Relaxed structures: Pbcn V2C(110) on Fm-3m Ir(111)

2 cells of V2C(110) on 11 of Ir(111), with [1-10] along [2-31]; the film is strained by +0.6% and −4.6% in the plane and +1.5% along its normal. The learned potential PET-MAD placed the film on the substrate, for up to three pairs of terminations. DFT then relaxed up to 6 Å on each side of the interface, with the rest of the substrate held and the rest of the film rigid, and the same atoms of each slab alone.

The interface (32 C, 66 Ir and 64 V atoms), relaxed in r2SCAN+rVV10:
162
Lattice="-1.355 7.0409 0 -9.4852 -2.347 0 0 0 40.32" pbc="T T F"
Ir -8.126 -1.566 7.139
Ir -9.481 0.781 7.139
Ir -6.771 0.781 7.139
Ir -4.061 0.781 7.139
Ir -1.351 0.781 7.139
Ir -8.126 3.128 7.139
Ir -5.416 3.128 7.139
Ir -2.706 3.128 7.139
Ir -6.771 5.475 7.139
Ir -4.061 5.475 7.139
Ir -1.351 5.475 7.139
Ir -9.482 -0.784 9.303
Ir -6.773 -0.784 9.303
Ir -4.062 -0.784 9.303
Ir -8.127 1.563 9.303
Ir -5.417 1.563 9.303
Ir -2.707 1.563 9.303
Ir -9.482 3.91 9.303
Ir -6.773 3.91 9.303
Ir -4.062 3.91 9.303
Ir -1.352 3.91 9.303
Ir -2.707 6.257 9.303
Ir -8.13 0 11.505
Ir -5.42 0 11.505
Ir -2.71 0 11.505
Ir 0 0 11.505
Ir -9.485 2.347 11.505
Ir -6.775 2.347 11.505
Ir -4.065 2.347 11.505
Ir -1.355 2.347 11.505
Ir -8.13 4.694 11.505
Ir -5.42 4.694 11.505
Ir -2.71 4.694 11.505
Ir -8.133 -1.563 13.706
Ir -9.489 0.787 13.72
Ir -6.779 0.782 13.707
Ir -4.057 0.782 13.723
Ir -1.358 0.793 13.713
Ir -8.119 3.138 13.708
Ir -5.424 3.138 13.711
Ir -2.708 3.115 13.703
Ir -6.776 5.477 13.724
Ir -4.075 5.465 13.713
Ir -1.353 5.474 13.706
Ir -9.488 -0.775 15.912
Ir -6.793 -0.796 15.929
Ir -4.078 -0.774 15.913
Ir -8.138 1.578 15.898
Ir -5.426 1.57 15.874
Ir -9.467 3.915 15.876
Ir -4.066 3.9 15.909
Ir -1.376 3.897 15.903
Ir -2.748 6.283 15.864
Ir -2.707 1.564 15.997
Ir -6.781 3.937 15.962
Ir -9.515 2.386 18.049
Ir -1.339 6.924 18.029
Ir -8.087 0.042 18.14
Ir -5.535 0.086 18.072
Ir -2.633 4.732 18.109
Ir -2.629 -0.008 18.219
Ir -4.047 2.248 18.231
Ir -6.653 2.442 18.164
Ir -5.369 4.673 18.156
Ir -1.294 2.359 18.447
Ir -8.098 4.752 18.822
V -9.178 -1.247 19.921
V -4.37 -0.627 19.911
V -8.152 2.176 19.941
V -3.191 3.478 20.031
V -1.375 5.419 20.483
V -6.993 0.086 20.585
V -2.33 1.249 20.595
V -6.082 4.024 20.589
V -4.965 1.747 21.345
V -8.644 4.533 21.388
V -9.748 0.637 21.478
C -9.215 2.612 21.523
V -3.901 5.672 21.463
C -3.717 0.248 21.576
C -4.425 3.724 21.55
C -8.407 -0.866 21.67
C -6.289 0.725 22.417
C -1.587 1.867 22.436
C -6.994 4.239 22.401
C -2.242 5.438 22.406
V -5.1 -0.85 22.512
V -0.344 0.356 22.508
V -7.484 2.296 22.476
V -2.732 3.475 22.526
V -2.959 0.784 23.341
V -10.041 2.726 23.323
V -5.296 3.858 23.329
V -7.656 -0.35 23.368
V -5.604 1.436 24.214
V -0.863 2.596 24.233
V -7.901 4.512 24.218
V -3.17 5.693 24.22
V -9.152 -2.077 25.064
V -4.416 -0.906 25.056
C -8.645 -0.116 25.128
C -3.904 1.053 25.123
V -8.169 1.828 25.069
V -3.432 2.994 25.083
C -9.31 3.429 25.117
C -4.569 4.6 25.117
C -6.485 1.575 26.026
C -1.742 2.749 26.026
C -7.161 5.077 26.02
C -2.418 6.251 26.02
V -6.966 -0.372 26.087
V -2.224 0.801 26.087
V -5.955 3.539 26.083
V -1.212 4.712 26.083
V -9.533 0.042 26.929
V -4.791 1.215 26.929
V -8.548 3.977 26.922
V -3.806 5.151 26.922
V -7.403 1.842 27.819
V -2.661 3.015 27.819
V -6.425 5.774 27.812
V -1.683 6.948 27.812
V -7.642 -0.869 28.652
V -2.9 0.305 28.652
C -8.781 0.729 28.706
C -4.038 1.903 28.706
V -9.984 2.265 28.664
V -5.242 3.439 28.664
C -9.467 4.225 28.693
C -4.724 5.398 28.693
C -5.979 -1.099 29.618
C -1.236 0.075 29.618
C -6.633 2.397 29.61
C -1.891 3.57 29.61
V -5.425 0.85 29.66
V -0.682 2.024 29.66
V -7.796 3.982 29.661
V -3.054 5.156 29.661
V -8.014 1.296 30.492
V -3.272 2.469 30.492
V -10.371 4.406 30.483
V -5.628 5.58 30.483
V -5.901 3.017 31.434
V -1.159 4.191 31.434
V -6.846 -0.913 31.455
V -2.103 0.261 31.455
V -9.391 -0.415 32.185
V -4.649 0.759 32.185
V -8.53 3.461 32.153
V -3.788 4.634 32.153
C -8.273 -2.005 32.344
C -3.53 -0.832 32.344
C -8.937 1.519 32.349
C -4.195 2.693 32.349
V -6.415 5.217 33.031
V -1.672 6.391 33.031
V -7.195 1.374 33.101
V -2.452 2.547 33.101
C -6.046 -0.175 33.167
C -1.304 0.998 33.167
C -6.907 3.293 33.16
C -2.164 4.466 33.16

The strained slab of Pbcn V2C(110) alone (32 C and 64 V atoms), relaxed in r2SCAN+rVV10:
96
Lattice="-1.355 7.0409 0 -9.4852 -2.347 0 0 0 26.88" pbc="T T F"
V -9.217 -1.129 6.712
V -4.482 0.051 6.708
V -7.606 2.244 6.873
V -2.871 3.415 6.871
V -6.865 0.055 7.627
V -2.124 1.229 7.627
V -6.199 4.31 7.564
V -1.451 5.486 7.563
C -9.149 2.577 8.114
C -4.409 3.754 8.111
V -9.633 0.624 8.252
V -4.89 1.798 8.251
V -3.906 5.663 8.348
C -8.386 -0.919 8.447
C -3.644 0.253 8.442
V -8.653 4.489 8.351
V -7.42 2.312 9.232
V -2.679 3.485 9.23
C -6.944 4.274 9.344
C -2.2 5.446 9.343
V -5.032 -0.81 9.43
V -0.291 0.363 9.43
C -6.247 0.741 9.366
C -1.505 1.914 9.366
V -9.892 2.688 10.127
V -5.148 3.862 10.127
V -7.668 -0.371 10.225
V -2.927 0.802 10.223
V -5.543 1.427 11.101
V -0.8 2.601 11.1
V -7.831 4.494 11.095
V -3.088 5.668 11.094
V -9.083 -2.097 11.935
V -4.34 -0.924 11.935
C -8.581 -0.131 12.009
C -3.838 1.042 12.009
V -8.109 1.812 11.96
V -3.367 2.985 11.96
C -9.251 3.405 11.97
C -4.509 4.579 11.97
C -6.418 1.566 12.9
C -1.675 2.739 12.9
C -7.093 5.068 12.894
C -2.351 6.241 12.894
V -6.899 -0.382 12.961
V -2.156 0.792 12.961
V -5.888 3.529 12.957
V -1.145 4.703 12.957
V -9.466 0.032 13.804
V -4.723 1.206 13.804
V -8.481 3.967 13.796
V -3.738 5.141 13.796
V -7.336 1.832 14.693
V -2.593 3.006 14.693
V -6.358 5.764 14.686
V -1.615 6.938 14.686
V -7.575 -0.879 15.526
V -2.832 0.295 15.526
V -9.917 2.256 15.538
V -5.174 3.429 15.538
C -8.714 0.719 15.58
C -3.971 1.893 15.58
C -9.4 4.215 15.567
C -4.657 5.389 15.567
C -5.912 -1.108 16.492
C -1.169 0.065 16.492
V -5.357 0.841 16.534
V -0.615 2.014 16.534
C -6.566 2.387 16.484
C -1.823 3.561 16.484
V -7.729 3.972 16.535
V -2.987 5.146 16.535
V -7.947 1.286 17.366
V -3.204 2.459 17.366
V -10.303 4.396 17.357
V -5.561 5.57 17.357
V -6.778 -0.923 18.329
V -2.036 0.251 18.329
V -5.834 3.008 18.308
V -1.091 4.181 18.308
V -8.463 3.451 19.027
V -3.72 4.624 19.027
V -9.324 -0.424 19.059
V -4.581 0.749 19.059
C -8.205 -2.015 19.218
C -3.463 -0.841 19.218
C -8.87 1.51 19.223
C -4.127 2.683 19.223
V -6.347 5.208 19.905
V -1.605 6.381 19.905
C -5.979 -0.185 20.041
C -1.236 0.989 20.041
V -7.128 1.364 19.975
V -2.385 2.537 19.975
C -6.839 3.283 20.034
C -2.097 4.457 20.034

The interface (32 C, 66 Ir and 64 V atoms), relaxed in r2SCAN+rVV10:
162
Lattice="-1.355 7.0409 0 -9.4852 -2.347 0 0 0 40.32" pbc="T T F"
Ir -8.126 -1.566 7.108
Ir -9.481 0.781 7.108
Ir -6.771 0.781 7.108
Ir -4.061 0.781 7.108
Ir -1.351 0.781 7.108
Ir -8.126 3.128 7.108
Ir -5.416 3.128 7.108
Ir -2.706 3.128 7.108
Ir -6.771 5.475 7.108
Ir -4.061 5.475 7.108
Ir -1.351 5.475 7.108
Ir -9.482 -0.784 9.273
Ir -6.773 -0.784 9.273
Ir -4.062 -0.784 9.273
Ir -8.127 1.563 9.273
Ir -5.417 1.563 9.273
Ir -2.707 1.563 9.273
Ir -9.482 3.91 9.273
Ir -6.773 3.91 9.273
Ir -4.062 3.91 9.273
Ir -1.352 3.91 9.273
Ir -2.707 6.257 9.273
Ir -8.13 0 11.474
Ir -5.42 0 11.474
Ir -2.71 0 11.474
Ir 0 0 11.474
Ir -9.485 2.347 11.474
Ir -6.775 2.347 11.474
Ir -4.065 2.347 11.474
Ir -1.355 2.347 11.474
Ir -8.13 4.694 11.474
Ir -5.42 4.694 11.474
Ir -2.71 4.694 11.474
Ir -8.128 -1.562 13.691
Ir -9.49 0.795 13.686
Ir -6.771 0.773 13.676
Ir -4.067 0.787 13.691
Ir -1.362 0.779 13.672
Ir -8.136 3.128 13.69
Ir -5.418 3.131 13.679
Ir -2.707 3.137 13.682
Ir -6.779 5.489 13.681
Ir -4.074 5.487 13.68
Ir -1.36 5.479 13.683
Ir -9.502 -0.774 15.842
Ir -6.795 3.938 15.846
Ir -4.046 3.934 15.848
Ir -6.786 -0.775 15.921
Ir -4.071 -0.764 15.938
Ir -8.125 1.562 15.879
Ir -5.424 1.552 15.88
Ir -2.715 1.578 15.869
Ir -9.502 3.907 15.88
Ir -1.365 3.943 15.899
Ir -2.724 6.253 15.892
Ir -4.068 2.409 18.04
Ir -1.308 2.442 18.04
Ir -5.38 4.646 18.022
Ir -0.086 0.047 18.056
Ir -6.696 2.416 18.055
Ir -8.08 4.707 18.109
Ir -8.147 -0.1 18.163
Ir -2.661 0.04 18.217
Ir -9.414 2.312 18.157
Ir -5.406 0.015 18.338
Ir -2.742 4.631 19.12
V -9.706 3.994 19.933
V -7.35 1.172 19.996
V -2.745 2.089 20.029
V -5.237 5.841 20.093
V -6.389 -1.334 20.516
V -10.04 1.335 20.471
V -5.304 2.725 20.453
V -1.498 -0.11 20.616
C -5.508 0.535 20.55
C -1.002 1.792 20.848
C -1.68 5.309 20.801
C -6.385 4.344 20.916
V -8.817 -0.701 21.748
C -8.389 1.274 21.677
C -3.69 2.469 21.72
C -9.032 4.694 21.71
V -7.738 3.227 21.824
V -3.137 4.387 21.757
C -4.238 6.024 21.795
V -4.088 0.559 21.94
V -6.604 0.872 22.569
V -1.914 2.086 22.64
V -10.432 3.585 22.602
V -5.626 4.886 22.677
V -6.981 -1.575 23.49
V -2.2 -0.374 23.537
V -9.236 1.5 23.499
V -4.561 2.726 23.502
V -9.527 -1.172 24.342
V -7.135 3.146 24.342
V -2.387 4.311 24.337
V -4.798 0.014 24.392
C -5.948 1.606 24.396
C -1.179 2.785 24.414
C -6.628 5.11 24.417
C -1.853 6.269 24.401
C -7.846 -1.413 25.315
C -3.103 -0.24 25.315
C -8.522 2.089 25.309
C -3.779 3.262 25.309
V -7.316 0.551 25.372
V -2.574 1.724 25.372
V -9.682 3.68 25.376
V -4.94 4.854 25.376
V -9.909 0.989 26.211
V -5.167 2.162 26.211
V -7.507 5.268 26.219
V -2.764 6.441 26.219
V -8.764 -1.147 27.108
V -4.022 0.027 27.108
V -7.786 2.786 27.101
V -3.044 3.959 27.101
V -6.615 0.463 27.947
V -1.873 1.636 27.947
V -10.351 3.201 27.943
V -5.608 4.374 27.943
C -5.411 -1.075 28.01
C -0.668 0.098 28.01
C -6.089 2.427 28.003
C -1.346 3.601 28.003
C -8.008 -0.589 28.899
C -3.265 0.585 28.899
V -9.156 1.009 28.942
V -4.413 2.182 28.942
C -8.68 2.958 28.908
C -3.937 4.131 28.908
V -8.157 4.917 28.945
V -3.414 6.09 28.945
V -9.404 -1.682 29.79
V -4.662 -0.509 29.79
V -6.969 2.602 29.794
V -2.226 3.776 29.794
V -7.307 0.057 30.692
V -2.565 1.23 30.692
V -9.535 3.173 30.704
V -4.792 4.347 30.704
C -5.561 -0.309 31.538
C -0.819 0.865 31.538
C -6.225 3.231 31.541
C -1.482 4.405 31.541
V -9.843 0.46 31.614
V -5.101 1.633 31.614
V -7.413 4.787 31.664
V -2.671 5.96 31.664
V -7.685 2.153 32.372
V -2.943 3.326 32.372
V -8.57 -1.71 32.455
V -3.827 -0.536 32.455
C -8.198 0.249 32.7
C -3.455 1.422 32.7
C -8.801 3.738 32.695
C -4.059 4.912 32.695
V -6.425 -0.076 33.234
V -1.682 1.097 33.234
V -10.28 2.699 33.226
V -5.538 3.873 33.226

The strained slab of Pbcn V2C(110) alone (32 C and 64 V atoms), relaxed in r2SCAN+rVV10:
96
Lattice="-1.355 7.0409 0 -9.4852 -2.347 0 0 0 26.88" pbc="T T F"
V -7.579 1.252 6.852
V -2.836 2.426 6.852
V -9.789 4.212 6.854
V -5.046 5.385 6.854
C -5.769 0.846 7.286
C -1.026 2.019 7.286
C -6.551 4.375 7.344
C -1.808 5.548 7.344
V -6.3 -1.058 7.71
V -1.557 0.115 7.71
V -10.14 1.601 7.666
V -5.398 2.774 7.666
V -8.888 -0.581 8.431
V -4.146 0.592 8.431
V -7.864 3.317 8.493
V -3.121 4.49 8.492
C -9.085 4.871 8.54
C -4.342 6.044 8.54
C -8.393 1.366 8.566
C -3.65 2.539 8.566
V -6.605 0.963 9.383
V -1.862 2.136 9.383
V -10.519 3.749 9.369
V -5.776 4.922 9.37
V -7.001 -1.544 10.286
V -2.258 -0.37 10.286
V -9.271 1.526 10.3
V -4.529 2.699 10.3
V -9.545 -1.156 11.145
V -4.803 0.017 11.145
V -7.143 3.159 11.123
V -2.4 4.332 11.123
C -5.945 1.622 11.194
C -1.202 2.796 11.194
C -6.631 5.115 11.182
C -1.889 6.289 11.182
C -7.859 -1.397 12.095
C -3.117 -0.223 12.095
C -8.535 2.105 12.09
C -3.792 3.279 12.09
V -7.329 0.567 12.152
V -2.587 1.74 12.152
V -9.695 3.697 12.156
V -4.953 4.87 12.156
V -9.922 1.005 12.991
V -5.18 2.179 12.991
V -7.52 5.284 12.999
V -2.777 6.458 12.999
V -8.777 -1.13 13.888
V -4.035 0.043 13.888
V -7.799 2.802 13.882
V -3.057 3.976 13.882
V -6.629 0.479 14.727
V -1.886 1.653 14.727
V -10.364 3.217 14.723
V -5.622 4.39 14.723
C -5.424 -1.059 14.79
C -0.681 0.115 14.79
C -6.102 2.444 14.783
C -1.359 3.617 14.783
C -8.021 -0.572 15.679
C -3.278 0.601 15.679
V -9.169 1.025 15.722
V -4.426 2.198 15.722
C -8.693 2.974 15.688
C -3.95 4.148 15.688
V -8.17 4.933 15.725
V -3.427 6.106 15.725
V -9.417 -1.666 16.57
V -4.675 -0.493 16.57
V -6.982 2.619 16.574
V -2.239 3.792 16.574
V -7.321 0.073 17.472
V -2.578 1.247 17.472
V -9.548 3.189 17.485
V -4.805 4.363 17.485
C -5.574 -0.293 18.319
C -0.832 0.881 18.319
C -6.238 3.248 18.321
C -1.496 4.421 18.321
V -9.856 0.476 18.395
V -5.114 1.65 18.395
V -7.426 4.803 18.444
V -2.684 5.977 18.444
V -8.583 -1.693 19.235
V -3.84 -0.52 19.235
V -7.698 2.169 19.152
V -2.956 3.342 19.152
C -8.211 0.265 19.48
C -3.468 1.439 19.48
C -8.814 3.754 19.475
C -4.072 4.928 19.475
V -6.438 -0.06 20.015
V -1.695 1.114 20.015
V -10.293 2.716 20.006
V -5.551 3.889 20.006
